Relaxed crystal structures

Ba2CaH6 (P-3m1), relaxed in r2SCAN+rVV10:
{"group": "P-3m1", "cell": {"a": 6.135, "c": 4.392}, "sites": [["Ca", "1a", 0, 0, 0], ["Ba", "2d", "1/3", "2/3", 0.7304], ["H", "6i", 0.1841, 0.8159, 0.2386]]}

Ba2LuHO3 (P4/nmm), relaxed in r2SCAN+rVV10:
{"group": "P4/nmm", "origin": 2, "cell": {"a": 4.295, "c": 13.77}, "sites": [["Ba", "2c", 0.25, 0.25, 0.8985], ["Ba", "2c", 0.25, 0.25, 0.6244], ["Lu", "2c", 0.25, 0.25, 0.2357], ["O", "2c", 0.25, 0.25, 0.0819], ["O", "4f", 0.75, 0.25, 0.2584], ["H", "2c", 0.25, 0.25, 0.4189]]}

BaMg2N2 (P-3m1), relaxed in r2SCAN+rVV10:
{"group": "P-3m1", "cell": {"a": 3.665, "c": 6.684}, "sites": [["Ba", "1a", 0, 0, 0], ["Mg", "2d", "1/3", "2/3", 0.6225], ["N", "2d", "1/3", "2/3", 0.2941]]}

Ba2CaB2N4 (R-3m), relaxed in r2SCAN+rVV10:
{"group": "R-3m", "cell": {"a": 11.093, "c": 12.766}, "sites": [["Ca", "3a", 0, 0, 0], ["Ca", "6c", 0, 0, 0.2597], ["Ba", "18h", 0.1746, 0.8254, 0.0867], ["B", "9d", 0.5, 0, 0.5], ["B", "9e", 0.5, 0, 0], ["N", "18h", 0.8948, 0.1052, 0.1158], ["N", "18h", 0.1021, 0.8979, 0.3714]]}

Ba3B2N4 (Pm-3m), relaxed in r2SCAN:
{"group": "Pm-3m", "cell": {"a": 8.055}, "sites": [["Ba", "1a", 0, 0, 0], ["Ba", "8g", 0.2625, 0.2625, 0.2625], ["B", "3d", 0.5, 0, 0], ["B", "3c", 0, 0.5, 0.5], ["N", "6e", 0.3335, 0, 0], ["N", "6f", 0.1664, 0.5, 0.5]]}

Ba2CaB2N4 (R-3m), relaxed in r2SCAN+rVV10:
{"group": "R-3m", "cell": {"a": 11.139, "c": 25.513}, "sites": [["Ca", "6c", 0, 0, 0.1244], ["Ca", "3a", 0, 0, 0], ["Ca", "3b", 0, 0, 0.5], ["Ca", "6c", 0, 0, 0.2559], ["Ba", "9d", 0.5, 0, 0.5], ["Ba", "9e", 0.5, 0, 0], ["Ba", "18h", 0.1772, 0.8228, 0.0812], ["N", "18h", 0.0992, 0.9008, 0.1817], ["B", "18h", 0.1614, 0.8386, 0.2049], ["N", "18h", 0.2242, 0.7758, 0.2271], ["N", "18h", 0.9015, 0.0985, 0.0664], ["B", "18h", 0.8384, 0.1616, 0.0445], ["N", "18h", 0.7747, 0.2253, 0.0238]]}

Ba11Ca7B12N24 (C2/m), relaxed in r2SCAN+rVV10:
{"group": "C2/m", "cell": {"a": 18.871, "b": 11.25, "c": 10.437, "beta": 125.66}, "sites": [["Ca", "4i", 0.1219, 0, 0.3759], ["Ca", "2a", 0, 0, 0], ["Ca", "2d", 0.5, 0, 0.5], ["Ca", "4i", 0.2536, 0, 0.7665], ["Ca", "2c", 0, 0, 0.5], ["Ba", "4f", 0.25, 0.25, 0.5], ["Ba", "2b", 0, 0.5, 0], ["Ba", "4e", 0.25, 0.25, 0], ["Ba", "4i", 0.2589, 0, 0.2439], ["Ba", "8j", 0.993, 0.2635, 0.2467], ["N", "4i", 0.279, 0, 0.5465], ["N", "8j", 0.123, 0.1407, 0.5468], ["B", "4i", 0.3651, 0, 0.6159], ["B", "8j", 0.1201, 0.2394, 0.6148], ["N", "4i", 0.4506, 0, 0.6817], ["N", "8j", 0.1158, 0.339, 0.6793], ["N", "4i", 0.9676, 0, 0.2196], ["N", "8j", 0.1141, 0.1457, 0.1984], ["B", "4i", 0.8808, 0, 0.141], ["B", "8j", 0.1247, 0.2411, 0.1344], ["N", "4i", 0.7941, 0, 0.0618], ["N", "8j", 0.1371, 0.3376, 0.0753]]}

Ba11Ca6MgB12N24 (Cm), relaxed in r2SCAN+rVV10:
{"group": "Cm", "cell": {"a": 18.718, "b": 11.195, "c": 10.366, "beta": 125.5}, "sites": [["Ca", "2a", 0.1219, 0, 0.3759], ["Mg", "2a", 0.8802, 0, 0.6257], ["Ca", "2a", -0.0006, 0, -0.0046], ["Ca", "2a", 0.5047, 0, 0.5106], ["Ca", "2a", 0.2526, 0, 0.765], ["Ca", "2a", 0.7499, 0, 0.244], ["Ca", "2a", -0.0004, 0, 0.504], ["Ba", "4b", 0.2513, 0.2519, 0.5009], ["Ba", "2a", 0.5023, 0, 0.0022], ["Ba", "4b", 0.2494, 0.2531, 0.0009], ["Ba", "2a", 0.2604, 0, 0.2458], ["Ba", "2a", 0.7445, 0, 0.7584], ["Ba", "4b", 0.9937, 0.2636, 0.2485], ["Ba", "4b", 0.0067, 0.2607, 0.7562], ["N", "2a", 0.2795, 0, 0.5477], ["N", "4b", 0.1229, 0.1406, 0.5483], ["B", "2a", 0.3662, 0, 0.618], ["B", "4b", 0.1205, 0.2399, 0.6169], ["N", "2a", 0.4523, 0, 0.6847], ["N", "4b", 0.1166, 0.3399, 0.6824], ["N", "2a", 0.9678, 0, 0.2208], ["N", "4b", 0.1132, 0.1443, 0.196], ["B", "2a", 0.8807, 0, 0.1433], ["B", "4b", 0.1254, 0.2417, 0.1363], ["N", "2a", 0.7936, 0, 0.065], ["N", "4b", 0.1392, 0.3401, 0.0816], ["N", "2a", 0.7303, 0, 0.4667], ["B", "2a", 0.6432, 0, 0.394], ["N", "2a", 0.5568, 0, 0.3268], ["N", "4b", 0.8786, 0.1345, 0.4671], ["B", "4b", 0.8803, 0.2314, 0.3937], ["N", "4b", 0.8834, 0.3308, 0.3254], ["N", "2a", 0.0257, 0, 0.7761], ["B", "2a", 0.1132, 0, 0.8554], ["N", "2a", 0.2006, 0, 0.9339], ["N", "4b", 0.8847, 0.1392, 0.7914], ["B", "4b", 0.8757, 0.2338, 0.8602], ["N", "4b", 0.8641, 0.3306, 0.922]]}

Ba2CaB2N4 (C2/m), relaxed in r2SCAN+rVV10:
{"group": "C2/m", "cell": {"a": 18.944, "b": 11.289, "c": 10.539, "beta": 125.26}, "sites": [["Ca", "4i", 0.1208, 0, 0.373], ["Ca", "2a", 0, 0, 0], ["Ba", "2d", 0.5, 0, 0.5], ["Ca", "4i", 0.2534, 0, 0.7649], ["Ca", "2c", 0, 0, 0.5], ["Ba", "4f", 0.25, 0.25, 0.5], ["Ba", "2b", 0, 0.5, 0], ["Ba", "4e", 0.25, 0.25, 0], ["Ba", "4i", 0.2543, 0, 0.2367], ["Ba", "8j", 0.9912, 0.2586, 0.2388], ["N", "4i", 0.2753, 0, 0.5392], ["N", "8j", 0.1185, 0.1411, 0.536], ["B", "4i", 0.3617, 0, 0.6187], ["B", "8j", 0.1223, 0.2346, 0.6177], ["N", "4i", 0.4475, 0, 0.6956], ["N", "8j", 0.1257, 0.3288, 0.6974], ["N", "4i", 0.9669, 0, 0.2153], ["N", "8j", 0.1132, 0.1454, 0.1958], ["B", "4i", 0.8809, 0, 0.1414], ["B", "8j", 0.1255, 0.2418, 0.1363], ["N", "4i", 0.7951, 0, 0.0657], ["N", "8j", 0.1388, 0.3384, 0.0801]]}

Ba2CaB2N4 (C2/m), relaxed in r2SCAN+rVV10:
{"group": "C2/m", "cell": {"a": 7.666, "b": 11.245, "c": 10.601, "beta": 93.26}, "sites": [["Ca", "2a", 0, 0, 0], ["Ca", "4i", 0.259, 0, 0.2619], ["Ba", "4i", 0.7326, 0, 0.266], ["Ba", "4e", 0.25, 0.25, 0], ["Ba", "4f", 0.25, 0.25, 0.5], ["B", "2b", 0, 0.5, 0], ["N", "4i", 0.3265, 0, 0.0116], ["B", "2c", 0, 0, 0.5], ["N", "4i", 0.1694, 0, 0.4765], ["N", "8j", 0.016, 0.1443, 0.1653], ["B", "8j", 0.9982, 0.2382, 0.2413], ["N", "8j", 0.9766, 0.3332, 0.3142]]}

Ba2CaB2N4 (Cmmm), relaxed in r2SCAN+rVV10:
{"group": "Cmmm", "cell": {"a": 7.604, "b": 10.596, "c": 11.456}, "sites": [["Ca", "2a", 0, 0, 0], ["Ca", "4e", 0.25, 0.25, 0], ["Ba", "4f", 0.25, 0.25, 0.5], ["Ba", "8o", 0.256, 0, 0.2597], ["B", "2b", 0.5, 0, 0], ["N", "4g", 0.323, 0, 0], ["B", "2d", 0, 0, 0.5], ["N", "4h", 0.1754, 0, 0.5], ["N", "8n", 0, 0.171, 0.1347], ["B", "8n", 0, 0.246, 0.229], ["N", "8n", 0, 0.3186, 0.3239]]}

Ba2CaB2N4 (P21/c), relaxed in r2SCAN+rVV10:
{"group": "P2_1/c", "cell": {"a": 10.565, "b": 11.259, "c": 7.626, "beta": 92.78}, "sites": [["Ba", "4e", 0.0053, 0.2358, 0.7247], ["Ba", "4e", 0.2667, 0.519, 0.2329], ["Ba", "4e", 0.4923, 0.2355, 0.7795], ["Ca", "2a", 0, 0, 0], ["Ca", "4e", 0.261, 0.0061, 0.2585], ["B", "2b", 0.5, 0, 0], ["B", "2c", 0, 0, 0.5], ["B", "4e", 0.2403, 0.2396, 0.9995], ["B", "4e", 0.242, 0.7374, 0.4956], ["N", "4e", 0.0116, 0.0159, 0.3272], ["N", "4e", 0.1643, 0.6467, 0.5278], ["N", "4e", 0.168, 0.1418, 0.0011], ["N", "4e", 0.3083, 0.1607, 0.4971], ["N", "4e", 0.3167, 0.6718, 0.9564], ["N", "4e", 0.4749, 0.032, 0.1632]]}
